Relaxed crystal structures

Y2NBr3 (C2/m), relaxed in r2SCAN+D3:
{"group": "C2/m", "cell": {"a": 16.95, "b": 3.852, "c": 11.017, "beta": 121.51}, "sites": [["Y", "4i", 0.0801, 0, 0.4556], ["Y", "4i", 0.3662, 0, 0.2138], ["N", "4i", 0.0738, 0, 0.6539], ["Br", "4i", 0.1634, 0, 0.0149], ["Br", "4i", 0.276, 0, 0.3831], ["Br", "4i", 0.4523, 0, 0.7606]]}

TiNBr (Pmmn), relaxed in r2SCAN+D3:
{"group": "Pmmn", "origin": 1, "cell": {"a": 3.911, "b": 3.351, "c": 8.326}, "sites": [["Ti", "2b", 0, 0.5, 0.0904], ["N", "2a", 0, 0, 0.9591], ["Br", "2a", 0, 0, 0.3284]]}

Ti2N2BrCl (Pmmn), relaxed in r2SCAN+D3:
{"group": "Pmmn", "origin": 1, "cell": {"a": 3.914, "b": 3.302, "c": 16.122}, "sites": [["Ti", "2b", 0, 0.5, 0.0476], ["N", "2a", 0, 0, 0.9777], ["Cl", "2a", 0, 0, 0.1605], ["Ti", "2b", 0, 0.5, 0.5471], ["N", "2a", 0, 0, 0.478], ["Br", "2a", 0, 0, 0.6704]]}

ScVN2Cl2 (P21/m), relaxed in PBE:
{"group": "P2_1/m", "cell": {"a": 8.096, "b": 3.284, "c": 9.186, "beta": 85.52}, "sites": [["V", "2e", 0.8456, 0.25, 0.0589], ["Sc", "2e", 0.3696, 0.25, 0.116], ["N", "2e", 0.8811, 0.75, 0.9531], ["N", "2e", 0.3674, 0.75, 0.9596], ["Cl", "2e", 0.8443, 0.75, 0.2595], ["Cl", "2e", 0.3571, 0.75, 0.3187]]}

Ti2N2BrCl (Pmm2), relaxed in r2SCAN+D3:
{"group": "Pmm2", "cell": {"a": 3.915, "b": 3.302, "c": 8.057}, "sites": [["Ti", "1b", 0, 0.5, 0.0952], ["Ti", "1c", 0.5, 0, 0.9058], ["N", "1a", 0, 0, 0.956], ["N", "1d", 0.5, 0.5, 0.0447], ["Cl", "1a", 0, 0, 0.3219], ["Br", "1d", 0.5, 0.5, 0.6598]]}

HfNCl (R-3m), relaxed in PBE:
{"group": "R-3m", "cell": {"a": 3.598, "c": 30.935}, "sites": [["Hf", "6c", 0, 0, 0.1245], ["N", "6c", 0, 0, 0.1945], ["Cl", "6c", 0, 0, 0.3991]]}

Ti3N3Br2Cl (Pmm2), relaxed in r2SCAN+D3:
{"group": "Pmm2", "cell": {"a": 3.913, "b": 3.318, "c": 24.448}, "sites": [["Ti", "1b", 0, 0.5, 0.031], ["Ti", "1c", 0.5, 0, 0.9691], ["N", "1a", 0, 0, 0.9856], ["N", "1d", 0.5, 0.5, 0.0142], ["Br", "1a", 0, 0, 0.1121], ["Br", "1d", 0.5, 0.5, 0.8877], ["Ti", "1b", 0, 0.5, 0.3602], ["Ti", "1c", 0.5, 0, 0.2979], ["N", "1a", 0, 0, 0.3147], ["N", "1d", 0.5, 0.5, 0.3436], ["Br", "1a", 0, 0, 0.4412], ["Cl", "1d", 0.5, 0.5, 0.2233], ["Ti", "1b", 0, 0.5, 0.6894], ["Ti", "1c", 0.5, 0, 0.6271], ["N", "1a", 0, 0, 0.644], ["N", "1d", 0.5, 0.5, 0.6728], ["Br", "1a", 0, 0, 0.7705], ["Cl", "1d", 0.5, 0.5, 0.5526]]}

HfTiN2Br2 (Pmmn), relaxed in r2SCAN+D3:
{"group": "Pmmn", "origin": 1, "cell": {"a": 4.008, "b": 3.459, "c": 17}, "sites": [["Ti", "2b", 0, 0.5, 0.0416], ["N", "2a", 0, 0, 0.9806], ["Br", "2a", 0, 0, 0.1576], ["Hf", "2b", 0, 0.5, 0.5532], ["N", "2a", 0, 0, 0.4819], ["Br", "2a", 0, 0, 0.6761]]}

HfTi2N3Br3 (P21/m), relaxed in PBE:
{"group": "P2_1/m", "cell": {"a": 12.015, "b": 3.453, "c": 9.698, "beta": 88.05}, "sites": [["Hf", "2e", 0.9135, 0.25, 0.0943], ["Ti", "2e", 0.2522, 0.25, 0.0715], ["Ti", "2e", 0.5788, 0.25, 0.0784], ["N", "2e", 0.9128, 0.75, 0.9691], ["N", "2e", 0.257, 0.75, 0.961], ["N", "2e", 0.5833, 0.75, 0.9689], ["Br", "2e", 0.9097, 0.75, 0.3115], ["Br", "2e", 0.2454, 0.75, 0.2776], ["Br", "2e", 0.5709, 0.75, 0.2845]]}

HfTi2N3Br3 (Pmmn), relaxed in PBE:
{"group": "Pmmn", "origin": 1, "cell": {"a": 4.019, "b": 3.449, "c": 28.762}, "sites": [["Ti", "2b", 0, 0.5, 0.0249], ["N", "2a", 0, 0, 0.9883], ["Br", "2a", 0, 0, 0.0943], ["Ti", "2b", 0, 0.5, 0.6996], ["N", "2a", 0, 0, 0.6626], ["Br", "2a", 0, 0, 0.7687], ["Hf", "2b", 0, 0.5, 0.3576], ["N", "2a", 0, 0, 0.3151], ["Br", "2a", 0, 0, 0.4314]]}

HfTi2N3Br3 (Pmmn), relaxed in r2SCAN+D3:
{"group": "Pmmn", "origin": 1, "cell": {"a": 3.976, "b": 3.424, "c": 25.343}, "sites": [["Ti", "2b", 0, 0.5, 0.0285], ["N", "2a", 0, 0, 0.9869], ["Br", "2a", 0, 0, 0.1064], ["Ti", "2b", 0, 0.5, 0.7047], ["N", "2a", 0, 0, 0.6626], ["Br", "2a", 0, 0, 0.7824], ["Hf", "2b", 0, 0.5, 0.3605], ["N", "2a", 0, 0, 0.3123], ["Br", "2a", 0, 0, 0.4433]]}
